Relaxed surfaces of Y3Pd12Bi (P4/mmm)

Miller indices refer to the conventional cell with roughly a = 4.1 Å, c = 16.5 Å. A slab's termination, or an adsorbate's site, needn't be the most stable one. Unless it was free, the lattice is the bulk crystal's, which may come from another functional.

A (001) slab (1 Bi, 12 Pd and 3 Y atoms), relaxed in r2SCAN with the first 8 atoms held:
16
Lattice="4.0991 0 0 0 4.0991 0 0 0 29.6235" pbc="T T F"
Bi 0 0 6.417
Pd 2.05 2.05 6.486
Pd 2.05 0 8.427
Pd 0 2.05 8.427
Pd 2.05 2.05 10.437
Y 0 0 10.524
Pd 2.05 0 12.527
Pd 0 2.05 12.527
Y 0 0 14.59
Pd 2.05 2.05 14.575
Pd 2.05 0 16.607
Pd 0 2.05 16.607
Pd 2.05 2.05 18.647
Y 0 0 18.679
Pd 2.05 0 20.637
Pd 0 2.05 20.637

A (001) slab with H added as an adsorbate (4 Bi, 1 H, 48 Pd and 12 Y atoms), relaxed in r2SCAN with the first 32 atoms held:
65
Lattice="8.1983 0 0 0 8.1983 0 0 0 29.6235" pbc="T T F"
Bi 0 0 6.417
Bi 4.099 0 6.417
Bi 0 4.099 6.417
Bi 4.099 4.099 6.417
Pd 2.05 2.05 6.486
Pd 6.149 2.05 6.486
Pd 2.05 6.149 6.486
Pd 6.149 6.149 6.486
Pd 2.05 0 8.427
Pd 6.149 0 8.427
Pd 0 2.05 8.427
Pd 4.099 2.05 8.427
Pd 2.05 4.099 8.427
Pd 6.149 4.099 8.427
Pd 0 6.149 8.427
Pd 4.099 6.149 8.427
Pd 2.05 2.05 10.437
Pd 6.149 2.05 10.437
Pd 2.05 6.149 10.437
Pd 6.149 6.149 10.437
Y 0 0 10.524
Y 4.099 0 10.524
Y 0 4.099 10.524
Y 4.099 4.099 10.524
Pd 2.05 0 12.527
Pd 6.149 0 12.527
Pd 0 2.05 12.527
Pd 4.099 2.05 12.527
Pd 2.05 4.099 12.527
Pd 6.149 4.099 12.527
Pd 0 6.149 12.527
Pd 4.099 6.149 12.527
Pd 2.05 2.05 14.577
Pd 6.149 2.05 14.576
Y 4.101 4.101 14.586
Y 8.197 4.101 14.586
Pd 2.05 6.149 14.576
Pd 6.149 6.149 14.577
Y 4.101 8.197 14.586
Y 8.197 8.197 14.586
Pd 4.103 2.05 16.604
Pd 8.195 2.05 16.604
Pd 2.05 4.103 16.604
Pd 6.149 4.101 16.605
Pd 4.101 6.149 16.605
Pd 8.196 6.149 16.605
Pd 2.05 8.195 16.604
Pd 6.149 8.196 16.605
Pd 2.05 2.05 18.611
Pd 6.149 2.05 18.655
Y 4.109 4.109 18.669
Y 8.189 4.109 18.669
Pd 2.05 6.149 18.655
Pd 6.149 6.149 18.674
Y 4.109 8.189 18.669
Y 8.189 8.189 18.669
Pd 2.05 0.036 20.64
Pd 6.149 0.038 20.633
Pd 0.036 2.05 20.64
Pd 4.064 2.05 20.64
Pd 2.05 4.064 20.64
Pd 6.149 4.062 20.633
Pd 0.038 6.149 20.633
Pd 4.062 6.149 20.633
H 2.05 2.05 20.748

A (001) slab with H added as an adsorbate (4 Bi, 1 H, 48 Pd and 12 Y atoms), relaxed in r2SCAN with the first 32 atoms held:
65
Lattice="8.1983 0 0 0 8.1983 0 0 0 29.6235" pbc="T T F"
Bi 0 0 6.417
Bi 4.099 0 6.417
Bi 0 4.099 6.417
Bi 4.099 4.099 6.417
Pd 2.05 2.05 6.486
Pd 6.149 2.05 6.486
Pd 2.05 6.149 6.486
Pd 6.149 6.149 6.486
Pd 2.05 0 8.427
Pd 6.149 0 8.427
Pd 0 2.05 8.427
Pd 4.099 2.05 8.427
Pd 2.05 4.099 8.427
Pd 6.149 4.099 8.427
Pd 0 6.149 8.427
Pd 4.099 6.149 8.427
Pd 2.05 2.05 10.437
Pd 6.149 2.05 10.437
Pd 2.05 6.149 10.437
Pd 6.149 6.149 10.437
Y 0 0 10.524
Y 4.099 0 10.524
Y 0 4.099 10.524
Y 4.099 4.099 10.524
Pd 2.05 0 12.527
Pd 6.149 0 12.527
Pd 0 2.05 12.527
Pd 4.099 2.05 12.527
Pd 2.05 4.099 12.527
Pd 6.149 4.099 12.527
Pd 0 6.149 12.527
Pd 4.099 6.149 12.527
Y 0 0 14.583
Y 4.099 0 14.588
Pd 2.05 2.049 14.579
Pd 6.148 2.049 14.579
Y 0 4.099 14.578
Y 4.099 4.099 14.583
Pd 2.05 6.149 14.579
Pd 6.148 6.149 14.579
Pd 2.054 0 16.614
Pd 6.144 0 16.614
Pd 0 2.042 16.597
Pd 4.099 2.045 16.614
Pd 2.057 4.099 16.597
Pd 6.141 4.099 16.597
Pd 0 6.156 16.597
Pd 4.099 6.153 16.614
Y 0 4.099 18.604
Y 0 0 18.66
Y 4.099 0 18.711
Pd 2.052 2.047 18.658
Pd 6.147 2.047 18.658
Y 4.099 4.099 18.66
Pd 2.052 6.151 18.658
Pd 6.147 6.151 18.658
Pd 1.984 0 20.635
Pd 6.215 0 20.635
Pd 4.099 2.115 20.635
Pd 4.099 6.083 20.635
Pd 0 2.105 20.676
Pd 1.994 4.099 20.676
Pd 6.204 4.099 20.676
Pd 0 6.093 20.676
H 0 4.099 20.924

A (001) slab with H added as an adsorbate (4 Bi, 1 H, 48 Pd and 12 Y atoms), relaxed in r2SCAN with the first 32 atoms held:
65
Lattice="8.1983 0 0 0 8.1983 0 0 0 29.6235" pbc="T T F"
Pd 2.05 0 6.475
Pd 6.149 0 6.475
Pd 0 2.05 6.475
Pd 4.099 2.05 6.475
Pd 2.05 4.099 6.475
Pd 6.149 4.099 6.475
Pd 0 6.149 6.475
Pd 4.099 6.149 6.475
Y 0 0 8.435
Y 4.099 0 8.435
Y 0 4.099 8.435
Y 4.099 4.099 8.435
Pd 2.05 2.05 8.465
Pd 6.149 2.05 8.465
Pd 2.05 6.149 8.465
Pd 6.149 6.149 8.465
Pd 2.05 0 10.502
Pd 6.149 0 10.502
Pd 0 2.05 10.502
Pd 4.099 2.05 10.502
Pd 2.05 4.099 10.502
Pd 6.149 4.099 10.502
Pd 0 6.149 10.502
Pd 4.099 6.149 10.502
Y 0 0 12.549
Y 4.099 0 12.549
Pd 2.05 2.05 12.549
Pd 6.149 2.05 12.549
Y 0 4.099 12.549
Y 4.099 4.099 12.549
Pd 2.05 6.149 12.549
Pd 6.149 6.149 12.549
Pd 2.049 0 14.6
Pd 0 2.049 14.6
Pd 4.097 2.049 14.6
Pd 2.049 4.097 14.6
Pd 6.148 4.1 14.605
Pd 4.1 6.148 14.605
Pd 8.196 6.148 14.605
Pd 6.148 8.196 14.605
Y 0.001 0.001 16.592
Y 4.095 0.001 16.592
Y 0.001 4.095 16.592
Y 4.095 4.095 16.592
Pd 2.048 2.048 16.706
Pd 6.146 2.048 16.694
Pd 2.048 6.146 16.694
Pd 6.147 6.147 16.712
Pd 2.047 0.011 18.705
Pd 0.011 2.047 18.705
Pd 4.083 2.047 18.707
Pd 2.047 4.083 18.707
Pd 6.146 4.105 18.701
Pd 4.105 6.146 18.701
Pd 8.187 6.146 18.7
Pd 6.146 8.187 18.7
Pd 6.148 2.046 20.6
Pd 2.046 6.148 20.6
Pd 6.145 6.145 20.639
Bi 0.003 0.003 20.727
Bi 4.089 0.005 20.727
Pd 2.044 2.044 20.731
Bi 0.005 4.089 20.727
Bi 4.088 4.088 20.728
H 2.039 2.039 22.317

A (001) slab with CO added as an adsorbate (4 Bi, 1 C, 1 O, 48 Pd and 12 Y atoms), relaxed in r2SCAN with the first 32 atoms held:
66
Lattice="8.1983 0 0 0 8.1983 0 0 0 29.6235" pbc="T T F"
Bi 0 0 6.417
Bi 4.099 0 6.417
Bi 0 4.099 6.417
Bi 4.099 4.099 6.417
Pd 2.05 2.05 6.486
Pd 6.149 2.05 6.486
Pd 2.05 6.149 6.486
Pd 6.149 6.149 6.486
Pd 2.05 0 8.427
Pd 6.149 0 8.427
Pd 0 2.05 8.427
Pd 4.099 2.05 8.427
Pd 2.05 4.099 8.427
Pd 6.149 4.099 8.427
Pd 0 6.149 8.427
Pd 4.099 6.149 8.427
Pd 2.05 2.05 10.437
Pd 6.149 2.05 10.437
Pd 2.05 6.149 10.437
Pd 6.149 6.149 10.437
Y 0 0 10.524
Y 4.099 0 10.524
Y 0 4.099 10.524
Y 4.099 4.099 10.524
Pd 2.05 0 12.527
Pd 6.149 0 12.527
Pd 0 2.05 12.527
Pd 4.099 2.05 12.527
Pd 2.05 4.099 12.527
Pd 6.149 4.099 12.527
Pd 0 6.149 12.527
Pd 4.099 6.149 12.527
Y -0.001 -0.001 14.589
Y 4.101 -0.001 14.589
Pd 2.05 2.05 14.573
Pd 6.15 2.05 14.577
Y -0.001 4.101 14.589
Y 4.101 4.101 14.589
Pd 2.05 6.15 14.577
Pd 6.15 6.15 14.577
Pd 4.106 2.051 16.608
Pd 8.193 2.051 16.609
Pd 2.051 4.106 16.608
Pd 6.15 4.103 16.608
Pd 4.103 6.15 16.608
Pd 8.197 6.15 16.607
Pd 2.051 8.193 16.609
Pd 6.15 8.197 16.607
Pd 2.051 2.051 18.579
Pd 6.151 2.051 18.665
Y 4.116 4.116 18.665
Y 8.185 4.117 18.664
Pd 2.051 6.151 18.665
Pd 6.15 6.15 18.681
Y 4.117 8.185 18.664
Y 8.183 8.183 18.666
Pd 6.149 0.046 20.633
Pd 6.153 4.057 20.632
Pd 0.046 6.149 20.633
Pd 4.057 6.153 20.632
Pd 2.052 0.058 20.678
Pd 0.058 2.053 20.678
Pd 4.044 2.052 20.68
Pd 2.052 4.045 20.68
C 2.051 2.051 21.564
O 2.052 2.052 22.759
